Relaxed structures: I41/amd BaCu2O2(100) on P63/mmc MoSe2(0001)

1 cell of BaCu2O2(100) on 6 of MoSe2(0001), with [010] along [1-100]; the film is strained by +0.7% and −1.0% in the plane and +0.7% along its normal. The learned potential PET-MAD placed the film on the substrate, for up to three pairs of terminations. DFT then relaxed up to 6 Å on each side of the interface, with the rest of the substrate held and the rest of the film rigid, and the same atoms of each slab alone.

The interface (14 Ba, 28 Cu, 24 Mo, 28 O and 48 Se atoms), relaxed in r2SCAN+rVV10:
142
Lattice="0 5.733 0 -9.9299 0 0 0 0 57.6" pbc="T T F"
Se -8.27 0.955 6.904
Se -4.96 0.955 6.904
Se -1.65 0.955 6.904
Se -9.925 3.822 6.904
Se -6.615 3.822 6.904
Se -3.305 3.822 6.904
Mo -9.927 1.91 8.559
Mo -6.617 1.91 8.559
Mo -3.307 1.91 8.559
Mo -8.272 4.777 8.559
Mo -4.962 4.777 8.559
Mo -1.652 4.777 8.559
Se -8.273 0.954 10.208
Se -4.963 0.954 10.208
Se -1.653 0.954 10.208
Se -9.928 3.821 10.208
Se -6.617 3.821 10.208
Se -3.308 3.821 10.208
Se -6.62 1.911 13.493
Se -3.31 1.911 13.493
Se 0 1.911 13.493
Se -8.275 4.777 13.493
Se -4.965 4.777 13.493
Se -1.655 4.777 13.493
Mo -8.275 0.956 15.152
Mo -4.965 0.956 15.152
Mo -1.655 0.956 15.152
Mo -6.62 3.822 15.152
Mo -3.31 3.822 15.152
Mo 0 3.822 15.152
Se -6.62 1.911 16.811
Se -3.31 1.911 16.811
Se 0 1.911 16.811
Se -8.275 4.777 16.811
Se -4.965 4.777 16.811
Se -1.655 4.777 16.811
Se -8.275 0.956 20.056
Se -4.965 0.956 20.056
Se -1.655 0.956 20.056
Se -6.62 3.822 20.056
Se -3.31 3.822 20.056
Se 0 3.822 20.056
Mo -6.62 1.911 21.715
Mo -3.31 1.911 21.715
Mo 0 1.911 21.715
Mo -8.275 4.777 21.715
Mo -4.965 4.777 21.715
Mo -1.655 4.777 21.715
Se -8.275 0.956 23.374
Se -4.965 0.956 23.374
Se -1.655 0.956 23.374
Se -6.62 3.822 23.374
Se -3.31 3.822 23.374
Se 0 3.822 23.374
Se -8.259 2.843 26.644
Se -4.916 2.848 26.633
Se -6.578 5.718 26.626
Se -1.614 2.849 26.658
Se -9.905 5.714 26.657
Se -3.253 5.714 26.654
Mo -9.907 1.883 28.319
Mo -6.578 1.898 28.278
Mo -3.269 1.897 28.305
Mo -1.61 4.745 28.326
Mo -8.235 4.768 28.284
Mo -4.923 4.76 28.284
Se -4.932 2.85 29.949
Se -8.242 2.865 29.932
Se -6.579 5.725 29.933
Se -1.627 2.838 29.993
Se -9.87 5.68 30.002
Se -3.272 5.72 29.962
Cu -9.277 4.871 32.211
Cu -1.252 0.454 33.029
Cu -1.186 3.343 32.98
O -7.565 4.716 32.998
Ba -4.858 4.752 32.985
Ba -7.454 1.872 33.057
O -4.994 1.708 33.15
O -0.143 1.876 33.169
O -2.322 4.739 33.175
Cu -3.823 1.83 34.492
Cu -8.497 4.721 34.58
Cu -6.196 0.427 35.858
Ba -9.928 1.868 35.919
O -7.323 1.869 35.889
O -2.601 1.914 35.858
Cu -6.196 3.305 35.861
O -9.753 4.718 35.91
O -5.059 4.728 35.851
Ba -2.454 4.728 35.904
Cu -3.691 1.847 37.31
Cu -8.651 4.764 37.346
Cu -1.188 0.431 38.756
O -4.792 1.756 38.757
Ba -7.393 1.883 38.754
O -0.061 1.869 38.756
Cu -1.184 3.301 38.756
Ba -4.914 4.726 38.754
O -2.315 4.727 38.756
O -7.515 4.847 38.756
Cu -3.67 1.87 40.188
Cu -8.634 4.737 40.191
Cu -6.149 0.434 41.623
Ba -9.879 1.86 41.621
O -7.28 1.861 41.623
O -2.55 1.98 41.623
Cu -6.153 3.298 41.623
O -9.757 4.622 41.624
O -5.026 4.735 41.623
Ba -2.428 4.75 41.621
Cu -3.669 1.87 43.058
Cu -8.635 4.737 43.055
Cu -1.188 0.431 44.49
O -4.792 1.756 44.491
Ba -7.393 1.883 44.488
O -0.061 1.869 44.49
Cu -1.184 3.301 44.49
Ba -4.914 4.726 44.488
O -2.315 4.727 44.489
O -7.515 4.847 44.49
Cu -3.67 1.87 45.922
Cu -8.634 4.737 45.925
Cu -6.215 0.421 47.426
O -7.348 1.865 47.425
O -2.646 1.925 47.423
Ba -0.011 1.852 47.358
Cu -6.209 3.3 47.425
O -9.722 4.681 47.356
O -5.059 4.728 47.404
Ba -2.455 4.73 47.368
Cu -8.285 4.718 48.545
Cu -3.912 1.857 48.761
O -5.069 1.77 50.131
O -0.206 1.849 50.063
O -2.398 4.717 50.085
Cu -1.31 0.426 50.235
Cu -1.302 3.28 50.233
Ba -7.531 1.867 50.291
O -7.528 4.725 50.283
Ba -4.892 4.755 50.273
Cu -9.365 4.729 50.672

The strained slab of I41/amd BaCu2O2(100) alone (14 Ba, 28 Cu and 28 O atoms), relaxed in r2SCAN+rVV10:
70
Lattice="0 5.733 0 -9.9299 0 0 0 0 32" pbc="T T F"
Cu -9.397 4.73 7.017
Cu -1.343 0.427 7.37
Ba -7.577 1.861 7.367
Cu -1.342 3.299 7.37
O -7.565 4.729 7.352
Ba -4.941 4.732 7.377
O -5.117 1.856 7.458
O -0.264 1.863 7.525
O -2.428 4.729 7.479
Cu -3.926 1.867 8.807
Cu -8.3 4.724 9.116
Cu -6.237 0.422 10.187
O -7.369 1.865 10.196
O -2.676 1.882 10.16
Cu -6.231 3.3 10.188
O -5.086 4.728 10.206
Ba -0.043 1.863 10.282
O -9.761 4.708 10.285
Ba -2.471 4.726 10.261
Cu -3.735 1.839 11.64
Cu -8.69 4.763 11.737
Cu -1.195 0.435 13.117
O -4.799 1.759 13.117
Ba -7.4 1.887 13.115
O -0.069 1.873 13.117
Cu -1.191 3.305 13.116
Ba -4.922 4.73 13.115
O -2.323 4.731 13.116
O -7.523 4.851 13.116
Cu -3.677 1.874 14.549
Cu -8.642 4.74 14.552
Cu -6.156 0.438 15.983
Ba -9.887 1.864 15.982
O -7.288 1.864 15.983
O -2.558 1.984 15.983
Cu -6.16 3.302 15.984
O -9.764 4.626 15.984
O -5.034 4.739 15.983
Ba -2.435 4.753 15.982
Cu -3.677 1.874 17.419
Cu -8.642 4.74 17.416
Ba -7.4 1.887 18.849
Cu -1.191 3.305 18.85
Ba -4.922 4.73 18.849
O -2.323 4.731 18.85
O -7.523 4.851 18.85
Cu -1.195 0.435 18.851
O -4.799 1.759 18.851
O -0.069 1.873 18.85
Cu -3.677 1.874 20.283
Cu -8.642 4.74 20.286
Ba -0.018 1.855 21.718
O -9.729 4.685 21.717
Ba -2.462 4.733 21.728
Cu -6.223 0.425 21.787
O -7.356 1.868 21.786
O -2.654 1.929 21.783
Cu -6.217 3.304 21.785
O -5.067 4.731 21.764
Cu -8.292 4.722 22.906
Cu -3.92 1.861 23.122
O -0.214 1.853 24.424
O -2.405 4.721 24.445
O -5.076 1.773 24.492
Cu -1.317 0.43 24.596
Cu -1.31 3.284 24.594
O -7.535 4.729 24.643
Ba -4.899 4.759 24.633
Ba -7.538 1.87 24.651
Cu -9.373 4.733 25.033
